Relaxed structures from a DFT study of these cases:
- the reaction InCl3* + en(g) → InCl3(en)* (en = ethylenediamine) at a top In atom (originally bonded to 5 O) on bare bixbyite In2O3(111)
- the reaction InCl3(en)* + 3 H* (on O) → In vacancy holding 3 H + InCl3(en)(g) (en = ethylenediamine) at a top In atom (originally bonded to 5 O) on bare bixbyite In2O3(111)
- the reaction In* + 3 HCl(g) + en(g) → In vacancy holding 3 H + InCl3(en)(g) (en = ethylenediamine) at a top In atom (originally bonded to 5 O) on bare bixbyite In2O3(111)
- the etch reaction 1/2 In2O3(s) + 3 HCl(g) + en(g) → InCl3(en)(g) + 1.5 H2O(g) (en = ethylenediamine) of bulk In2O3 (Ia-3)
- a top In atom (originally bonded to 5 O) carrying 3 Cl (the surface has 3 H on its O atoms) on bare bixbyite In2O3(111)
- a top In atom (originally bonded to 5 O) carrying 3 Cl and 1 en (the surface has 3 H on its O atoms; en = ethylenediamine) on bare bixbyite In2O3(111)

They can include metastable forms and reference structures, such as a clean host or a free molecule. Learned potentials proposed many of the starting structures, and made any amorphous part.

A molecule (C2Cl3H8InN2), relaxed in r2SCAN+rVV10:
16
C2Cl3H8InN2
In -1.076 -0.921 1.211
Cl -2.322 -2.796 0.425
Cl 0.118 -1.747 3.093
Cl -2.421 1.028 1.432
N 0.802 0.537 1.019
C 0.851 1.17 -0.302
C 0.628 0.103 -1.366
N -0.635 -0.592 -1.086
H 1.652 0.034 1.249
H 0.637 1.211 1.758
H 0.042 1.903 -0.341
H 1.793 1.692 -0.49
H 0.644 0.557 -2.36
H 1.432 -0.636 -1.324
H -0.706 -1.498 -1.535
H -1.437 -0.046 -1.383
